Relaxed structures: Mg3ScPt12

One point defect at a time was put into Mg3ScPt12: Pt vacancy (site 2 of 5); Pt vacancy (site 3 of 5); Mg-on-Pt antisite (site 3 of 5). The perfect cell has 32 atoms. Its lattice was held, and the atoms relaxed.

A neutral Pt vacancy (site 2 of 5) in Mg3ScPt12 (P4/mmm), 32-atom cell, relaxed in r2SCAN:
{"group": "I4/mmm", "cell": {"a": 5.573, "c": 31.521}, "sites": [["Mg", "4c", 0, 0.5, 0], ["Mg", "8g", 0, 0.5, 0.1235], ["Pt", "2a", 0, 0, 0], ["Pt", "4e", 0, 0, 0.1235], ["Pt", "4e", 0, 0, 0.2507], ["Pt", "4e", 0, 0, 0.3765], ["Pt", "16m", 0.2465, 0.2465, 0.4386], ["Pt", "16m", 0.2492, 0.2492, 0.1863], ["Sc", "4d", 0, 0.5, 0.25]]}

A neutral Pt vacancy (site 2 of 5) in Mg3ScPt12 (P4/mmm), 32-atom cell, relaxed in PBEsol:
{"group": "I4/mmm", "cell": {"a": 5.545, "c": 31.361}, "sites": [["Mg", "4c", 0, 0.5, 0], ["Mg", "8g", 0, 0.5, 0.1237], ["Pt", "2a", 0, 0, 0], ["Pt", "4e", 0, 0, 0.1238], ["Pt", "4e", 0, 0, 0.2506], ["Pt", "4e", 0, 0, 0.3763], ["Pt", "16m", 0.2468, 0.2468, 0.4384], ["Pt", "16m", 0.2492, 0.2492, 0.1866], ["Sc", "4d", 0, 0.5, 0.25]]}

A neutral Pt vacancy (site 3 of 5) in Mg3ScPt12 (P4/mmm), 32-atom cell, relaxed in r2SCAN:
{"group": "I4mm", "cell": {"a": 5.573, "c": 31.521}, "sites": [["Mg", "4b", 0, 0.5, 0.1261], ["Mg", "4b", 0, 0.5, 0.2503], ["Mg", "4b", 0, 0.5, 0.374], ["Pt", "2a", 0, 0, 0], ["Pt", "2a", 0, 0, 0.1262], ["Pt", "2a", 0, 0, 0.2504], ["Pt", "2a", 0, 0, 0.4988], ["Pt", "2a", 0, 0, 0.6253], ["Pt", "2a", 0, 0, 0.7509], ["Pt", "2a", 0, 0, 0.8738], ["Pt", "8c", 0.2455, 0.2455, 0.3128], ["Pt", "8c", 0.2478, 0.2478, 0.4359], ["Pt", "8c", 0.2491, 0.2491, 0.6881], ["Pt", "8c", 0.25, 0.25, 0.0632], ["Sc", "4b", 0, 0.5, 0.4995]]}

A neutral Pt vacancy (site 3 of 5) in Mg3ScPt12 (P4/mmm), 32-atom cell, relaxed in PBEsol:
{"group": "I4mm", "cell": {"a": 5.545, "c": 31.361}, "sites": [["Mg", "4b", 0, 0.5, 0.1259], ["Mg", "4b", 0, 0.5, 0.2503], ["Mg", "4b", 0, 0.5, 0.3742], ["Pt", "2a", 0, 0, 0.0001], ["Pt", "2a", 0, 0, 0.1261], ["Pt", "2a", 0, 0, 0.2504], ["Pt", "2a", 0, 0, 0.499], ["Pt", "2a", 0, 0, 0.6252], ["Pt", "2a", 0, 0, 0.7508], ["Pt", "2a", 0, 0, 0.874], ["Pt", "8c", 0.2459, 0.2459, 0.3127], ["Pt", "8c", 0.2482, 0.2482, 0.4363], ["Pt", "8c", 0.2492, 0.2492, 0.688], ["Pt", "8c", 0.25, 0.25, 0.063], ["Sc", "4b", 0, 0.5, 0.4995]]}

A neutral Mg-on-Pt antisite (site 3 of 5) in Mg3ScPt12 (P4/mmm), 32-atom cell, relaxed in r2SCAN:
{"group": "I4mm", "cell": {"a": 5.573, "c": 31.521}, "sites": [["Mg", "2a", 0, 0, 0.3748], ["Mg", "4b", 0, 0.5, 0.1261], ["Mg", "4b", 0, 0.5, 0.2502], ["Mg", "4b", 0, 0.5, 0.3738], ["Pt", "2a", 0, 0, 0.001], ["Pt", "2a", 0, 0, 0.1258], ["Pt", "2a", 0, 0, 0.2505], ["Pt", "2a", 0, 0, 0.4991], ["Pt", "2a", 0, 0, 0.6258], ["Pt", "2a", 0, 0, 0.7494], ["Pt", "2a", 0, 0, 0.8741], ["Pt", "8c", 0.2489, 0.2489, 0.3127], ["Pt", "8c", 0.2494, 0.2494, 0.5636], ["Pt", "8c", 0.2496, 0.2496, 0.9359], ["Pt", "8c", 0.2498, 0.2498, 0.1878], ["Sc", "4b", 0, 0.5, 0.4997]]}

A neutral Mg-on-Pt antisite (site 3 of 5) in Mg3ScPt12 (P4/mmm), 32-atom cell, relaxed in PBEsol:
{"group": "I4mm", "cell": {"a": 5.545, "c": 31.361}, "sites": [["Mg", "2a", 0, 0, 0.3748], ["Mg", "4b", 0, 0.5, 0.1259], ["Mg", "4b", 0, 0.5, 0.2501], ["Mg", "4b", 0, 0.5, 0.374], ["Pt", "2a", 0, 0, 0.0011], ["Pt", "2a", 0, 0, 0.1256], ["Pt", "2a", 0, 0, 0.2505], ["Pt", "2a", 0, 0, 0.4992], ["Pt", "2a", 0, 0, 0.6256], ["Pt", "2a", 0, 0, 0.7493], ["Pt", "2a", 0, 0, 0.8742], ["Pt", "8c", 0.2492, 0.2492, 0.3124], ["Pt", "8c", 0.2494, 0.2494, 0.5634], ["Pt", "8c", 0.2494, 0.2494, 0.9365], ["Pt", "8c", 0.2497, 0.2497, 0.1877], ["Sc", "4b", 0, 0.5, 0.4998]]}
